Relaxed structures: F-43m AlAs(110) on I-42d CuInS2(110)

2 cells of AlAs(110) on 1 of CuInS2(110), with [1-1-2] along [1-11]; the film is strained by −2.1% and −3.0% in the plane and +1.5% along its normal. The learned potential PET-MAD placed the film on the substrate, for up to three pairs of terminations. DFT then relaxed up to 6 Å on each side of the interface, with the rest of the substrate held and the rest of the film rigid, and the same atoms of each slab alone.

The interface (18 Al, 18 As, 12 Cu, 12 In and 24 S atoms), relaxed in r2SCAN+rVV10:
84
Lattice="6.7768 0 0 -2.3177 6.3681 0 0 0 53.76" pbc="T T F"
S 1.046 3.769 6.87
S 5.702 0.843 6.994
In 1.35 5.997 7.602
Cu -0.854 2.984 7.67
Cu 2.058 3.312 8.852
S 4.342 3.916 8.939
In 0.067 0.03 9.019
S 2.329 0.976 9.159
S 1.138 4.064 10.845
In 5.593 3.179 10.954
Cu 1.089 6.367 10.954
S 5.591 0.704 11.079
S 2.187 0.704 12.791
Cu 0 0 12.903
In 2.23 3.184 12.903
S 4.546 4.072 13.016
S 5.705 0.888 14.734
In 3.388 0 14.847
Cu -1.159 3.184 14.847
S 1.028 3.888 14.96
S 4.416 3.888 16.678
In 0 0 16.791
Cu 2.23 3.184 16.791
S 2.316 0.888 16.903
S 1.157 4.072 18.621
Cu 3.388 0 18.734
In -1.159 3.184 18.734
S 5.575 0.704 18.847
S 2.187 0.704 20.565
Cu 0 0 20.677
In 2.23 3.184 20.677
S 4.546 4.072 20.79
S 5.705 0.888 22.508
In 3.388 0 22.621
Cu -1.159 3.184 22.621
S 1.028 3.888 22.734
S 4.411 3.882 24.453
Cu 2.229 3.165 24.556
In -2.306 6.365 24.551
S 2.326 0.878 24.689
S 1.155 4.079 26.368
Cu 3.388 0.002 26.549
In -1.138 3.154 26.477
S 5.582 0.69 26.601
S 2.215 0.736 28.385
Cu 0.013 0.101 28.475
In 2.093 3.212 28.499
S 4.465 4.142 28.491
As 5.526 0.905 30.304
Al 3.233 0.233 30.377
Al 5.399 3.277 30.451
As 0.857 4.186 30.521
Al 6.517 0.226 32.399
As 2.053 0.955 32.403
As 4.282 4.169 32.426
Al 2.015 3.359 32.5
Al 3.158 0.206 34.455
As 5.448 0.965 34.468
Al 5.381 3.376 34.464
As 0.886 4.161 34.492
Al 6.548 0.194 36.504
As 2.056 0.969 36.503
Al 2.001 3.378 36.504
As 4.286 4.153 36.503
Al 3.16 0.194 38.538
As 5.444 0.969 38.538
Al 5.389 3.378 38.538
As 0.897 4.153 38.538
Al 6.548 0.194 40.572
As 2.056 0.969 40.572
Al 2.001 3.378 40.572
As 4.286 4.153 40.572
Al 3.178 0.185 42.577
As 5.471 0.952 42.629
Al 5.408 3.369 42.577
As 0.924 4.136 42.629
As 2.055 0.973 44.599
As 4.285 4.157 44.599
Al 6.539 0.206 44.74
Al 1.991 3.391 44.74
Al -1.016 3.123 46.194
Al 1.214 6.307 46.194
As 5.608 0.858 46.914
As 1.061 4.042 46.914

The strained slab of F-43m AlAs(110) alone (18 Al and 18 As atoms), relaxed in r2SCAN+rVV10:
36
Lattice="6.7768 0 0 -2.3177 6.3681 0 0 0 30.24" pbc="T T F"
As 5.604 0.857 6.733
As 1.056 4.04 6.733
Al -1.033 3.131 7.436
Al 1.196 6.315 7.436
Al 6.534 0.206 8.915
Al 1.987 3.39 8.915
As 2.051 0.972 9.046
As 4.281 4.156 9.046
As 5.469 0.952 11.021
As 0.922 4.136 11.021
Al 3.174 0.187 11.075
Al 5.404 3.371 11.075
Al 6.549 0.196 13.084
As 2.056 0.97 13.083
Al 2.001 3.38 13.084
As 4.286 4.154 13.083
Al 3.16 0.196 15.118
As 5.445 0.97 15.118
Al 5.39 3.38 15.118
As 0.898 4.154 15.118
Al 6.549 0.196 17.152
As 2.056 0.97 17.152
Al 2.001 3.38 17.152
As 4.286 4.154 17.152
Al 3.179 0.186 19.157
As 5.472 0.954 19.209
Al 5.408 3.37 19.157
As 0.924 4.138 19.209
As 2.056 0.975 21.179
As 4.285 4.159 21.179
Al 6.539 0.208 21.32
Al 1.992 3.392 21.32
Al -1.015 3.125 22.774
Al 1.214 6.309 22.774
As 5.609 0.859 23.494
As 1.061 4.043 23.494
